Relaxed structures from a DFT study of the reaction O-Hf(C5H5)(NMe2)2* + H2S → O-Hf(C5H5)(NMe2)(SH)* + HNMe2 (co-reactant's ligand exchange; following O-H* + HfCp(NMe2)3 → O-Hf(C5H5)(NMe2)2* + HNMe2; the grafted Hf is bonded to one O of the surface) on α-cristobalite SiO2(101) with 4.9 single silanols per nm²

They can include metastable forms and reference structures, such as a clean host or a free molecule. Learned potentials proposed many of the starting structures, and made any amorphous part.

A slab (C9H34HfN2O64SSi32), relaxed in r2SCAN+rVV10 with the first 40 atoms held:
143
Lattice="12.8567 0 0 -2.0524 12.6918 0 0 0 27.5" pbc="T T F"
H 7.08 2.814 6
H 3.353 5.987 6
H -0.375 9.16 6
H 8.755 12.333 6
H 1.73 0.184 6.474
H 10.859 3.357 6.474
H 7.132 6.53 6.474
H 3.405 9.703 6.474
O 5.86 1.102 7.332
O 2.133 4.275 7.332
O 11.262 7.448 7.332
O 7.535 10.621 7.332
Si 6.589 2.542 7.355
Si 2.862 5.715 7.355
Si -0.866 8.888 7.355
Si 8.264 12.061 7.355
Si 2.254 0.294 7.843
O 9.266 0.518 7.774
Si 11.383 3.467 7.843
O 5.539 3.691 7.774
Si 7.656 6.64 7.843
O 1.812 6.864 7.774
Si 3.929 9.813 7.843
O 10.942 10.037 7.774
O 0 2.816 7.898
O 9.129 5.989 7.898
O 5.402 9.162 7.898
O 1.675 12.335 7.898
Si 5.232 0.017 8.345
O 2.383 1.84 8.29
Si 1.505 3.19 8.345
O 11.512 5.013 8.29
Si 10.634 6.363 8.345
O 7.785 8.186 8.29
Si 6.907 9.536 8.345
O 4.058 11.358 8.29
O 7.806 2.577 8.414
O 4.078 5.75 8.414
O 0.351 8.923 8.414
O 9.48 12.096 8.414
Si 9.101 1.721 8.845
O 10.409 2.669 8.867
Si 5.378 4.892 8.854
O 6.681 5.848 8.864
Si 1.651 8.066 8.852
O 2.955 9.019 8.864
Si 10.776 11.238 8.854
O -0.774 12.19 8.865
O 5.228 0.629 9.848
O 1.55 3.826 9.824
O 10.678 6.991 9.831
O 6.974 10.17 9.821
O 8.844 1.158 10.333
O 5.198 4.326 10.357
O 1.467 7.487 10.351
O 10.548 10.676 10.35
O 9.269 5.269 11.221
O 5.522 8.468 11.197
Si 4.636 0.371 11.333
O 0.167 2.129 11.267
Si 0.935 3.555 11.285
Si 10.033 6.696 11.274
Si 6.305 9.887 11.251
O 1.785 11.656 11.318
O -0.114 4.739 11.629
O 9.002 7.882 11.64
O 5.277 11.083 11.575
Si 9.421 1.305 11.834
O 3.639 1.567 11.759
O 10.895 0.662 11.887
Si 5.708 4.512 11.883
Si 1.962 7.686 11.878
Si 11.069 10.836 11.875
O -0.319 10.192 12.013
O 7.183 3.888 12.086
O 3.44 7.07 12.108
Si 12.394 1.077 12.33
O 9.565 2.857 12.282
O 5.833 6.079 12.28
Si 4.988 7.449 12.341
O 2.062 9.234 12.301
O -1.677 12.388 12.323
O 5.84 0.361 12.417
O 2.108 3.602 12.388
Si 8.729 4.238 12.355
O 11.186 6.686 12.411
O 7.455 9.883 12.387
Si 1.198 10.606 12.409
Si 5.113 12.19 12.747
O 8.426 0.508 12.824
Si -0.323 5.868 12.772
O 0.941 6.876 12.844
Si 8.775 9.028 12.762
O 10.044 10.026 12.84
Si 3.408 2.74 12.855
O 4.683 3.747 12.86
O 12.439 1.708 13.824
O 8.922 4.936 13.821
O 5.163 8.178 13.798
H 12.293 2.654 13.934
O 1.311 11.218 13.878
H 4.903 10.459 14.111
H 9.796 4.85 14.218
O -0.586 5.149 14.208
H 6.056 8.164 14.168
O 8.438 8.325 14.194
O 4.978 11.42 14.171
O 3.072 2.242 14.337
H 8.745 7.419 14.31
H 0.182 5.112 14.819
H 2.7 5.761 14.833
H 3.402 1.483 14.922
H 10.714 11.861 14.899
H 1.364 0.158 15.008
H 2.903 8.763 15.006
H 2.47 3.894 15.334
H 5.78 0.297 15.457
C -1.394 12.249 15.597
S 2.164 5.101 15.875
C 2.611 9.208 15.945
Hf 1.222 11.27 15.853
H 5.406 1.952 15.959
C 5.268 0.892 16.214
H 0.154 0.251 16.282
N 3.846 0.555 16.266
H 10.414 9.956 16.294
H 4.246 10.681 16.319
N -0.727 11.169 16.314
H 0.68 8.201 16.412
C 3.326 10.216 16.639
C 1.444 8.914 16.688
C 11.167 10.337 16.997
H 3.315 2.41 17.132
H 5.764 0.717 17.18
H 2.115 1.121 17.331
C 3.184 1.334 17.308
H -1.207 9.484 17.47
C 1.443 9.735 17.843
C 2.603 10.537 17.812
H 10.63 10.902 17.772
H 3.6 1.116 18.302
H 2.883 11.28 18.544
H 0.681 9.762 18.606

A slab (C9H34HfN2O64SSi32), relaxed in r2SCAN+rVV10 with the first 40 atoms held:
143
Lattice="12.8567 0 0 -2.0524 12.6918 0 0 0 27.5" pbc="T T F"
H 7.08 2.814 6
H 3.353 5.987 6
H -0.375 9.16 6
H 8.755 12.333 6
H 1.73 0.184 6.474
H 10.859 3.357 6.474
H 7.132 6.53 6.474
H 3.405 9.703 6.474
O 5.86 1.102 7.332
O 2.133 4.275 7.332
O 11.262 7.448 7.332
O 7.535 10.621 7.332
Si 6.589 2.542 7.355
Si 2.862 5.715 7.355
Si -0.866 8.888 7.355
Si 8.264 12.061 7.355
Si 2.254 0.294 7.843
O 9.266 0.518 7.774
Si 11.383 3.467 7.843
O 5.539 3.691 7.774
Si 7.656 6.64 7.843
O 1.812 6.864 7.774
Si 3.929 9.813 7.843
O 10.942 10.037 7.774
O 0 2.816 7.898
O 9.129 5.989 7.898
O 5.402 9.162 7.898
O 1.675 12.335 7.898
Si 5.232 0.017 8.345
O 2.383 1.84 8.29
Si 1.505 3.19 8.345
O 11.512 5.013 8.29
Si 10.634 6.363 8.345
O 7.785 8.186 8.29
Si 6.907 9.536 8.345
O 4.058 11.358 8.29
O 7.806 2.577 8.414
O 4.078 5.75 8.414
O 0.351 8.923 8.414
O 9.48 12.096 8.414
Si 9.107 1.72 8.85
Si 1.651 8.066 8.849
Si 10.776 11.237 8.848
O 10.408 2.676 8.864
Si 5.377 4.891 8.859
O 6.68 5.847 8.864
O 2.954 9.02 8.864
O -0.775 12.19 8.865
O 5.232 0.632 9.845
O 1.511 3.857 9.814
O 10.664 7.005 9.822
O 6.965 10.17 9.822
O 8.916 1.143 10.344
O 1.469 7.485 10.346
O 10.545 10.645 10.331
O 5.193 4.331 10.368
O 0.143 2.158 11.242
O 9.216 5.327 11.23
O 5.505 8.493 11.218
Si 4.618 0.388 11.321
Si 0.885 3.598 11.276
Si 10.001 6.743 11.262
Si 6.291 9.912 11.255
O 1.755 11.682 11.313
O 8.98 7.946 11.606
O 5.27 11.119 11.565
O 3.623 1.597 11.715
O -0.146 4.781 11.664
Si 11.075 10.837 11.847
Si 9.431 1.345 11.867
Si 5.684 4.522 11.903
Si 1.954 7.704 11.872
O -0.322 10.177 12.01
O 10.904 0.724 12.066
O 7.16 3.913 12.129
O 3.425 7.081 12.124
O -1.639 12.403 12.22
Si 12.447 1.099 12.344
O 9.544 2.908 12.253
O 5.803 6.089 12.294
O 2.077 9.257 12.27
O 5.81 0.38 12.42
O 2.081 3.636 12.358
Si 8.709 4.282 12.368
O 11.156 6.758 12.39
Si 4.971 7.467 12.357
O 7.437 9.925 12.396
Si 1.192 10.611 12.396
Si 5.098 12.224 12.74
O 8.394 0.56 12.824
Si 3.364 2.755 12.817
Si -0.366 5.935 12.786
O 0.918 6.923 12.838
Si 8.764 9.072 12.751
O 10.033 10.073 12.831
O 4.651 3.745 12.877
O -0.252 1.746 13.824
O 8.936 4.966 13.832
O 5.151 8.192 13.815
O 1.307 11.206 13.873
H 0.641 2.003 14.091
H 4.905 10.491 14.107
H 9.82 4.867 14.209
H 6.044 8.171 14.185
O 8.442 8.354 14.179
O 4.966 11.452 14.164
O 2.915 2.192 14.26
O -0.683 5.33 14.254
H 8.784 7.461 14.303
H 2.623 5.782 14.672
H 0.082 5.133 14.825
H 1.35 0.018 14.938
H 3.304 1.475 14.884
H 10.72 11.693 14.863
H 3.006 8.81 15.067
H 2.496 3.946 15.292
H 5.717 0.392 15.376
C -1.403 12.128 15.551
S 2.206 5.169 15.795
Hf 1.237 11.272 15.845
H 5.303 2.04 15.873
C 2.696 9.272 15.993
C 5.196 0.978 16.135
H 0.124 0.149 16.201
N 3.783 0.6 16.199
H 10.48 9.828 16.329
H 4.278 10.81 16.328
N -0.706 11.102 16.314
H 0.803 8.208 16.488
C 1.54 8.954 16.746
C 3.376 10.322 16.661
C -1.642 10.26 17.021
H 5.705 0.823 17.096
H 3.206 2.437 17.08
H 2.05 1.109 17.291
C 3.112 1.356 17.253
H -1.131 9.441 17.524
C 2.642 10.646 17.827
H 10.655 10.831 17.775
C 1.512 9.803 17.88
H 3.546 1.15 18.241
H 2.897 11.416 18.541
H 0.75 9.821 18.644

A slab (C9H34HfN2O64SSi32), relaxed in r2SCAN+rVV10 with the first 40 atoms held:
143
Lattice="12.8567 0 0 -2.0524 12.6918 0 0 0 27.5" pbc="T T F"
H 7.08 2.814 6
H 3.353 5.987 6
H -0.375 9.16 6
H 8.755 12.333 6
H 1.73 0.184 6.474
H 10.859 3.357 6.474
H 7.132 6.53 6.474
H 3.405 9.703 6.474
O 5.86 1.102 7.332
O 2.133 4.275 7.332
O 11.262 7.448 7.332
O 7.535 10.621 7.332
Si 6.589 2.542 7.355
Si 2.862 5.715 7.355
Si -0.866 8.888 7.355
Si 8.264 12.061 7.355
Si 2.254 0.294 7.843
O 9.266 0.518 7.774
Si 11.383 3.467 7.843
O 5.539 3.691 7.774
Si 7.656 6.64 7.843
O 1.812 6.864 7.774
Si 3.929 9.813 7.843
O 10.942 10.037 7.774
O 0 2.816 7.898
O 9.129 5.989 7.898
O 5.402 9.162 7.898
O 1.675 12.335 7.898
Si 5.232 0.017 8.345
O 2.383 1.84 8.29
Si 1.505 3.19 8.345
O 11.512 5.013 8.29
Si 10.634 6.363 8.345
O 7.785 8.186 8.29
Si 6.907 9.536 8.345
O 4.058 11.358 8.29
O 7.806 2.577 8.414
O 4.078 5.75 8.414
O 0.351 8.923 8.414
O 9.48 12.096 8.414
Si 9.102 1.721 8.84
O 10.41 2.669 8.867
Si 5.38 4.894 8.85
O 6.681 5.851 8.862
Si 1.649 8.065 8.857
O 2.953 9.019 8.864
Si 10.774 11.238 8.854
O -0.773 12.186 8.867
O 1.56 3.801 9.838
O 10.69 7.012 9.818
O 6.952 10.186 9.818
O 5.233 0.6 9.856
O 8.85 1.151 10.325
O 5.218 4.319 10.349
O 1.462 7.492 10.36
O 10.518 10.689 10.352
O 9.298 5.274 11.193
O 5.498 8.496 11.189
Si 4.642 0.363 11.344
O 0.218 2.078 11.287
Si 0.96 3.518 11.307
Si 10.047 6.707 11.258
Si 6.288 9.907 11.253
O 1.792 11.651 11.389
O -0.104 4.691 11.643
O 8.993 7.876 11.615
O 5.277 11.104 11.622
O 3.65 1.579 11.722
Si 9.436 1.323 11.816
O 10.9 0.654 11.889
Si 5.732 4.536 11.87
Si 1.953 7.668 11.895
Si 11.054 10.814 11.874
O -0.336 10.162 11.957
O 7.207 3.917 12.092
O 3.442 7.074 12.096
O 9.585 2.873 12.247
O 5.854 6.106 12.237
Si 12.4 1.058 12.343
Si 8.758 4.257 12.341
Si 4.986 7.461 12.332
O 2.029 9.212 12.345
O 5.845 0.388 12.432
O 2.116 3.562 12.43
O 11.212 6.718 12.38
O 7.453 9.893 12.378
Si 1.159 10.581 12.438
O -1.693 12.351 12.375
Si 8.753 9.008 12.743
O 8.443 0.545 12.824
Si 3.46 2.741 12.838
O 4.696 3.784 12.839
Si -0.337 5.839 12.758
O 0.939 6.829 12.845
O 10.03 9.999 12.841
Si 5.12 12.232 12.777
O 12.416 1.828 13.776
O 8.984 4.963 13.796
O 5.192 8.173 13.788
O 1.15 11.155 13.925
H 9.891 4.933 14.133
O -0.698 5.14 14.188
H 6.086 8.131 14.155
O 8.393 8.292 14.164
O 5.038 11.542 14.24
O 3.328 2.165 14.336
H -0.357 4.246 14.317
H 8.686 7.38 14.278
H 5.031 10.58 14.268
H 3.279 1.224 14.542
H 11.96 1.336 14.484
H -0.328 8.625 14.509
H 7.71 12.242 14.536
H 9.441 11.373 14.805
H 10.829 8.535 14.955
H 3.515 9.407 14.994
C -1.018 8.682 15.358
S 8.671 12.248 15.479
H -1.23 12.608 15.549
H 1.378 1.575 15.787
C 3.042 9.621 15.939
Hf 0.898 10.89 15.887
H -0.799 7.835 16.028
N -0.915 9.963 16.035
H 1.71 7.853 16.155
C 1.323 0.587 16.256
N 2.652 0.082 16.591
C 2.083 8.785 16.555
H 3.902 11.578 16.555
H 9.991 9.89 16.839
C 3.238 10.754 16.766
H 3.38 2.007 17.026
H 0.685 0.667 17.148
C 11.032 10.033 17.158
C 3.342 1.005 17.47
H 4.366 0.681 17.647
H -1.758 11.005 17.653
C 1.679 9.397 17.764
H 11.245 9.256 17.91
C 2.391 10.611 17.894
H 2.833 1.091 18.441
H 0.941 9.015 18.453
H 2.296 11.31 18.711

A slab (C9H34HfN2O64SSi32), relaxed in r2SCAN+rVV10 with the first 40 atoms held:
143
Lattice="12.8567 0 0 -2.0524 12.6918 0 0 0 27.5" pbc="T T F"
H 7.08 2.814 6
H 3.353 5.987 6
H -0.375 9.16 6
H 8.755 12.333 6
H 1.73 0.184 6.474
H 10.859 3.357 6.474
H 7.132 6.53 6.474
H 3.405 9.703 6.474
O 5.86 1.102 7.332
O 2.133 4.275 7.332
O 11.262 7.448 7.332
O 7.535 10.621 7.332
Si 6.589 2.542 7.355
Si 2.862 5.715 7.355
Si -0.866 8.888 7.355
Si 8.264 12.061 7.355
Si 2.254 0.294 7.843
O 9.266 0.518 7.774
Si 11.383 3.467 7.843
O 5.539 3.691 7.774
Si 7.656 6.64 7.843
O 1.812 6.864 7.774
Si 3.929 9.813 7.843
O 10.942 10.037 7.774
O 0 2.816 7.898
O 9.129 5.989 7.898
O 5.402 9.162 7.898
O 1.675 12.335 7.898
Si 5.232 0.017 8.345
O 2.383 1.84 8.29
Si 1.505 3.19 8.345
O 11.512 5.013 8.29
Si 10.634 6.363 8.345
O 7.785 8.186 8.29
Si 6.907 9.536 8.345
O 4.058 11.358 8.29
O 7.806 2.577 8.414
O 4.078 5.75 8.414
O 0.351 8.923 8.414
O 9.48 12.096 8.414
Si 9.107 1.72 8.85
Si 1.651 8.066 8.848
Si 10.777 11.237 8.848
O 10.408 2.676 8.865
Si 5.377 4.891 8.859
O 6.68 5.847 8.864
O 2.954 9.02 8.864
O -0.775 12.19 8.865
O 5.231 0.634 9.843
O 1.51 3.858 9.813
O 10.662 7.006 9.822
O 6.964 10.17 9.822
O 8.917 1.144 10.345
O 1.468 7.483 10.345
O 10.552 10.644 10.331
O 5.194 4.332 10.368
O 0.137 2.164 11.242
O 9.212 5.331 11.231
O 5.498 8.497 11.219
Si 4.615 0.394 11.319
Si 0.882 3.603 11.274
Si 9.997 6.747 11.262
Si 6.287 9.915 11.255
O 1.75 11.689 11.314
O 8.977 7.951 11.605
O 5.267 11.124 11.562
O 3.62 1.604 11.71
O -0.148 4.788 11.66
Si 11.075 10.842 11.849
Si 9.428 1.347 11.868
Si 5.682 4.525 11.904
Si 1.952 7.705 11.871
O -0.322 10.184 12.027
O 10.902 0.728 12.072
O 7.157 3.916 12.134
O 3.422 7.08 12.127
O -1.64 12.409 12.215
Si 12.445 1.104 12.345
O 9.541 2.911 12.252
O 5.802 6.093 12.293
O 2.078 9.261 12.261
O 5.807 0.387 12.416
O 2.077 3.641 12.358
Si 8.707 4.285 12.369
O 11.152 6.763 12.39
Si 4.967 7.469 12.358
O 7.431 9.926 12.398
Si 1.197 10.615 12.398
Si 5.093 12.228 12.737
O 8.39 0.562 12.824
Si 3.36 2.759 12.815
Si -0.369 5.94 12.784
O 0.913 6.93 12.838
Si 8.762 9.076 12.751
O 10.029 10.08 12.829
O 4.648 3.75 12.877
O -0.247 1.748 13.825
O 8.937 4.969 13.834
O 5.147 8.194 13.815
O 1.332 11.205 13.877
H 0.649 1.999 14.091
H 4.896 10.493 14.102
H 9.823 4.871 14.207
H 6.041 8.174 14.185
O 8.446 8.36 14.181
O 4.952 11.455 14.16
O 2.912 2.192 14.256
O -0.686 5.332 14.251
H 8.792 7.469 14.307
H 2.616 5.78 14.642
H 0.079 5.135 14.821
H 1.383 0.015 14.915
H 3.312 1.484 14.889
H 10.756 11.684 14.862
H 3.037 8.812 15.119
H 2.495 3.952 15.285
H 5.739 0.429 15.357
C -1.367 12.134 15.54
H 5.317 2.077 15.845
S 2.213 5.181 15.777
Hf 1.275 11.293 15.847
C 2.731 9.296 16.035
C 5.218 1.016 16.114
H 0.159 0.165 16.177
N 3.808 0.63 16.188
H 4.317 10.838 16.33
N -0.666 11.124 16.321
H 10.525 9.845 16.359
H 0.839 8.245 16.562
C 3.415 10.358 16.678
C 1.578 8.996 16.799
C -1.601 10.295 17.044
H 5.733 0.87 17.074
H 3.233 2.464 17.073
C 3.14 1.383 17.246
H 2.078 1.135 17.287
H -1.09 9.49 17.569
C 2.688 10.708 17.84
H 10.69 10.882 17.782
C 1.556 9.869 17.916
H 3.578 1.176 18.232
H 2.947 11.492 18.536
H 0.798 9.904 18.682

A slab (C9H32HfN2O64Si32), relaxed in r2SCAN+rVV10 with the first 40 atoms held:
140
Lattice="12.8567 0 0 -2.0524 12.6918 0 0 0 27.5" pbc="T T F"
H 7.08 2.814 6
H 3.353 5.987 6
H -0.375 9.16 6
H 8.755 12.333 6
H 1.73 0.184 6.474
H 10.859 3.357 6.474
H 7.132 6.53 6.474
H 3.405 9.703 6.474
O 5.86 1.102 7.332
O 2.133 4.275 7.332
O 11.262 7.448 7.332
O 7.535 10.621 7.332
Si 6.589 2.542 7.355
Si 2.862 5.715 7.355
Si -0.866 8.888 7.355
Si 8.264 12.061 7.355
Si 2.254 0.294 7.843
O 9.266 0.518 7.774
Si 11.383 3.467 7.843
O 5.539 3.691 7.774
Si 7.656 6.64 7.843
O 1.812 6.864 7.774
Si 3.929 9.813 7.843
O 10.942 10.037 7.774
O 0 2.816 7.898
O 9.129 5.989 7.898
O 5.402 9.162 7.898
O 1.675 12.335 7.898
Si 5.232 0.017 8.345
O 2.383 1.84 8.29
Si 1.505 3.19 8.345
O 11.512 5.013 8.29
Si 10.634 6.363 8.345
O 7.785 8.186 8.29
Si 6.907 9.536 8.345
O 4.058 11.358 8.29
O 7.806 2.577 8.414
O 4.078 5.75 8.414
O 0.351 8.923 8.414
O 9.48 12.096 8.414
Si 9.108 1.721 8.851
O 10.408 2.678 8.863
Si 5.376 4.891 8.861
O 6.68 5.846 8.864
Si 1.649 8.064 8.854
O 2.954 9.018 8.865
Si 10.778 11.238 8.85
O -0.774 12.19 8.865
O 5.22 0.62 9.849
O 1.534 3.875 9.797
O 10.662 7.006 9.823
O 6.955 10.167 9.824
O 10.553 10.67 10.345
O 8.938 1.156 10.354
O 5.186 4.336 10.371
O 1.443 7.49 10.351
O 0.135 2.153 11.177
Si 0.874 3.597 11.232
O 9.177 5.36 11.229
O 5.466 8.514 11.225
Si 4.601 0.401 11.328
Si 9.985 6.763 11.26
Si 6.266 9.925 11.254
O 1.747 11.688 11.36
O -0.187 4.766 11.577
O 8.982 7.981 11.597
O 5.262 11.15 11.554
O 3.608 1.622 11.691
Si 9.422 1.383 11.884
Si 5.648 4.538 11.914
Si 1.91 7.685 11.889
Si 11.057 10.87 11.869
O 10.903 0.799 12.137
O 3.39 7.083 12.115
O -0.346 10.213 12.066
O 7.126 3.938 12.158
Si 12.461 1.15 12.341
O 9.513 2.951 12.26
O 2.043 3.653 12.336
O 5.768 6.108 12.296
O 2.021 9.237 12.304
O -1.658 12.435 12.252
O 5.8 0.411 12.42
Si 8.673 4.322 12.375
O 11.139 6.759 12.395
Si 4.927 7.482 12.36
O 7.408 9.932 12.401
Si 1.18 10.616 12.442
Si -0.401 5.88 12.734
Si 5.086 12.25 12.734
O 8.383 0.587 12.827
Si 3.322 2.769 12.806
O 0.873 6.872 12.834
Si 8.744 9.093 12.752
O 9.996 10.114 12.84
O 4.612 3.756 12.881
O -0.135 1.887 13.776
O 8.912 5.019 13.833
O 5.104 8.212 13.817
O 1.327 11.198 13.923
H 0.801 1.964 14.037
O -0.741 5.137 14.146
H 4.864 10.514 14.097
O 2.822 2.163 14.209
H -0.434 4.226 14.238
H 9.822 4.977 14.159
H 5.998 8.2 14.183
O 8.437 8.357 14.173
O 4.953 11.474 14.155
H 8.73 7.443 14.263
H 3.251 1.502 14.862
H 10.737 11.656 14.932
H -0.694 12.689 14.895
H 3.075 8.856 15.248
H 5.711 0.489 15.31
C -1.375 12.151 15.567
H 5.27 2.15 15.73
Hf 1.291 11.349 15.893
C 5.196 1.101 16.052
C 2.776 9.379 16.145
H 0.161 0.215 16.174
N 3.797 0.692 16.179
H 4.347 10.951 16.352
N -0.649 11.192 16.389
H 10.552 9.906 16.544
H 0.905 8.33 16.741
C 3.455 10.476 16.733
C 1.636 9.101 16.936
H 5.737 1.008 17.004
H 3.156 2.546 16.97
C 3.135 1.477 17.217
C -1.561 10.402 17.182
H 2.092 1.174 17.321
H -1.03 9.634 17.742
C 2.739 10.868 17.888
H 10.744 11.028 17.897
C 1.617 10.022 18.013
H 3.626 1.353 18.192
H 2.996 11.686 18.544
H 0.868 10.083 18.787

A slab (C9H32HfN2O64Si32), relaxed in r2SCAN+rVV10 with the first 40 atoms held:
140
Lattice="12.8567 0 0 -2.0524 12.6918 0 0 0 27.5" pbc="T T F"
H 7.08 2.814 6
H 3.353 5.987 6
H -0.375 9.16 6
H 8.755 12.333 6
H 1.73 0.184 6.474
H 10.859 3.357 6.474
H 7.132 6.53 6.474
H 3.405 9.703 6.474
O 5.86 1.102 7.332
O 2.133 4.275 7.332
O 11.262 7.448 7.332
O 7.535 10.621 7.332
Si 6.589 2.542 7.355
Si 2.862 5.715 7.355
Si -0.866 8.888 7.355
Si 8.264 12.061 7.355
Si 2.254 0.294 7.843
O 9.266 0.518 7.774
Si 11.383 3.467 7.843
O 5.539 3.691 7.774
Si 7.656 6.64 7.843
O 1.812 6.864 7.774
Si 3.929 9.813 7.843
O 10.942 10.037 7.774
O 0 2.816 7.898
O 9.129 5.989 7.898
O 5.402 9.162 7.898
O 1.675 12.335 7.898
Si 5.232 0.017 8.345
O 2.383 1.84 8.29
Si 1.505 3.19 8.345
O 11.512 5.013 8.29
Si 10.634 6.363 8.345
O 7.785 8.186 8.29
Si 6.907 9.536 8.345
O 4.058 11.358 8.29
O 7.806 2.577 8.414
O 4.078 5.75 8.414
O 0.351 8.923 8.414
O 9.48 12.096 8.414
Si 9.108 1.721 8.851
O 10.408 2.678 8.864
Si 5.376 4.891 8.861
O 6.68 5.845 8.864
Si 1.649 8.064 8.854
O 2.954 9.017 8.865
Si 10.777 11.238 8.85
O -0.774 12.189 8.865
O 5.222 0.621 9.849
O 1.539 3.873 9.798
O 10.663 7.004 9.824
O 6.956 10.166 9.824
O 10.546 10.672 10.344
O 8.938 1.155 10.353
O 5.186 4.335 10.371
O 1.442 7.491 10.352
O 0.138 2.146 11.171
Si 0.877 3.589 11.231
O 9.179 5.356 11.227
O 5.472 8.507 11.225
Si 4.604 0.391 11.328
Si 9.988 6.759 11.261
Si 6.27 9.92 11.255
O 1.754 11.675 11.348
O -0.185 4.759 11.575
O 8.986 7.976 11.601
O 5.264 11.142 11.558
O 3.608 1.607 11.699
Si 9.423 1.381 11.883
Si 5.648 4.533 11.915
Si 1.909 7.682 11.891
Si 11.055 10.868 11.867
O 10.904 0.796 12.133
O 3.391 7.082 12.114
O -0.347 10.208 12.051
O 7.127 3.935 12.157
Si 12.461 1.147 12.338
O 9.515 2.948 12.261
O 2.044 3.64 12.338
O 5.766 6.102 12.301
O 2.016 9.231 12.314
O -1.658 12.432 12.254
O 5.801 0.398 12.422
Si 8.674 4.319 12.373
O 11.142 6.75 12.396
Si 4.929 7.479 12.361
O 7.412 9.928 12.4
Si 1.176 10.613 12.434
Si -0.399 5.869 12.735
Si 5.091 12.243 12.736
O 8.384 0.584 12.826
Si 3.324 2.759 12.809
O 0.875 6.862 12.834
Si 8.748 9.089 12.754
O 10.001 10.11 12.842
O 4.614 3.746 12.879
O -0.139 1.893 13.769
O 8.914 5.017 13.832
O 5.105 8.211 13.816
O 1.309 11.21 13.909
H 0.797 1.973 14.031
O -0.739 5.12 14.143
H 4.867 10.511 14.102
O 2.825 2.16 14.216
H -0.446 4.203 14.225
H 9.825 4.976 14.155
H 5.999 8.2 14.183
O 8.441 8.355 14.177
O 4.973 11.469 14.16
H 8.729 7.438 14.265
H 1.339 0.037 14.931
H 3.244 1.492 14.862
H 10.71 11.706 14.894
H 3.006 8.835 15.181
H 5.686 0.441 15.339
C -1.411 12.166 15.564
H 5.26 2.103 15.771
Hf 1.239 11.328 15.881
C 5.173 1.053 16.084
C 2.705 9.337 16.09
H 0.119 0.207 16.194
N 3.769 0.658 16.199
H 4.287 10.89 16.345
H 10.496 9.873 16.417
N -0.706 11.167 16.355
H 0.822 8.288 16.647
C 3.389 10.413 16.708
C 1.558 9.048 16.866
H 5.707 0.947 17.038
H 3.144 2.517 16.993
C -1.634 10.344 17.093
C 3.106 1.446 17.233
H 2.057 1.157 17.324
H -1.114 9.554 17.632
H 10.652 10.938 17.82
C 2.668 10.782 17.869
C 1.539 9.942 17.966
H 3.583 1.311 18.214
H 2.928 11.581 18.548
H 0.785 9.989 18.736

A slab (C7H27HfNO64SSi32), relaxed in r2SCAN+rVV10 with the first 40 atoms held:
133
Lattice="12.8567 0 0 -2.0524 12.6918 0 0 0 27.5" pbc="T T F"
H 7.08 2.814 6
H 3.353 5.987 6
H -0.375 9.16 6
H 8.755 12.333 6
H 1.73 0.184 6.474
H 10.859 3.357 6.474
H 7.132 6.53 6.474
H 3.405 9.703 6.474
O 5.86 1.102 7.332
O 2.133 4.275 7.332
O 11.262 7.448 7.332
O 7.535 10.621 7.332
Si 6.589 2.542 7.355
Si 2.862 5.715 7.355
Si -0.866 8.888 7.355
Si 8.264 12.061 7.355
Si 2.254 0.294 7.843
O 9.266 0.518 7.774
Si 11.383 3.467 7.843
O 5.539 3.691 7.774
Si 7.656 6.64 7.843
O 1.812 6.864 7.774
Si 3.929 9.813 7.843
O 10.942 10.037 7.774
O 0 2.816 7.898
O 9.129 5.989 7.898
O 5.402 9.162 7.898
O 1.675 12.335 7.898
Si 5.232 0.017 8.345
O 2.383 1.84 8.29
Si 1.505 3.19 8.345
O 11.512 5.013 8.29
Si 10.634 6.363 8.345
O 7.785 8.186 8.29
Si 6.907 9.536 8.345
O 4.058 11.358 8.29
O 7.806 2.577 8.414
O 4.078 5.75 8.414
O 0.351 8.923 8.414
O 9.48 12.096 8.414
Si 10.774 11.237 8.848
Si 9.109 1.72 8.854
O 10.408 2.678 8.863
Si 5.377 4.891 8.853
O 6.68 5.847 8.864
Si 1.651 8.064 8.851
O 2.952 9.021 8.864
O -0.775 12.188 8.867
O 5.24 0.644 9.838
O 1.524 3.842 9.816
O 10.677 7.01 9.82
O 6.922 10.18 9.825
O 5.189 4.309 10.349
O 1.469 7.473 10.345
O 10.522 10.658 10.334
O 8.953 1.154 10.36
O 0.135 2.133 11.244
O 9.227 5.329 11.21
Si 4.602 0.402 11.304
Si 0.878 3.574 11.262
Si 10.006 6.747 11.256
O 5.49 8.515 11.25
Si 6.275 9.931 11.279
O 1.741 11.691 11.267
O -0.164 4.758 11.615
O 8.98 7.943 11.595
O 5.263 11.131 11.645
O 3.606 1.619 11.679
Si 11.058 10.824 11.849
Si 9.435 1.367 11.894
Si 5.688 4.525 11.876
Si 1.949 7.686 11.876
O -0.334 10.167 11.973
O 7.162 3.912 12.105
O 3.421 7.078 12.131
O 10.908 0.761 12.158
O 5.812 6.093 12.234
O 9.55 2.934 12.275
O 2.051 9.251 12.254
Si 1.178 10.613 12.34
O -1.651 12.381 12.259
O 5.774 0.386 12.419
Si 12.467 1.094 12.38
O 2.051 3.629 12.366
Si 8.702 4.303 12.356
O 11.161 6.761 12.391
Si 4.969 7.461 12.371
O 7.454 9.937 12.386
Si -0.375 5.898 12.746
Si 8.759 9.059 12.749
O 8.375 0.597 12.834
Si 3.365 2.78 12.787
O 0.899 6.894 12.826
O 10.041 10.045 12.844
Si 5.074 12.265 12.79
O 4.652 3.758 12.852
O -0.114 1.753 13.847
O 8.903 5.024 13.809
O 5.163 8.11 13.85
O 1.287 11.236 13.81
H 0.818 1.798 14.114
H 6.072 8.249 14.148
O 2.942 2.179 14.23
H 9.796 4.963 14.176
O -0.71 5.205 14.183
H 8.669 7.387 14.232
O 8.43 8.32 14.163
O 4.97 11.625 14.276
H -0.313 4.346 14.361
H 4.384 10.875 14.448
H 3.597 1.751 14.82
H 1.511 8.655 14.949
H -1.543 12.035 15.024
H 3.147 8.015 15.099
H 5.813 0.309 15.544
C 2.361 8.555 15.635
H -1.031 9.494 15.696
Hf 1.48 11.322 15.753
C -1.015 11.711 15.908
N 2.833 9.863 16.082
S 4.785 0.672 16.345
C -0.729 10.368 16.257
H 2.028 7.939 16.482
H 4.763 9.203 16.598
H 1.582 0.933 16.901
C -0.448 12.545 16.893
C 3.919 9.749 17.038
H 4.267 10.738 17.338
C -0.006 10.374 17.481
H 3.607 9.201 17.939
C 0.174 11.72 17.866
H 0.35 9.504 18.012
H 0.708 12.066 18.739
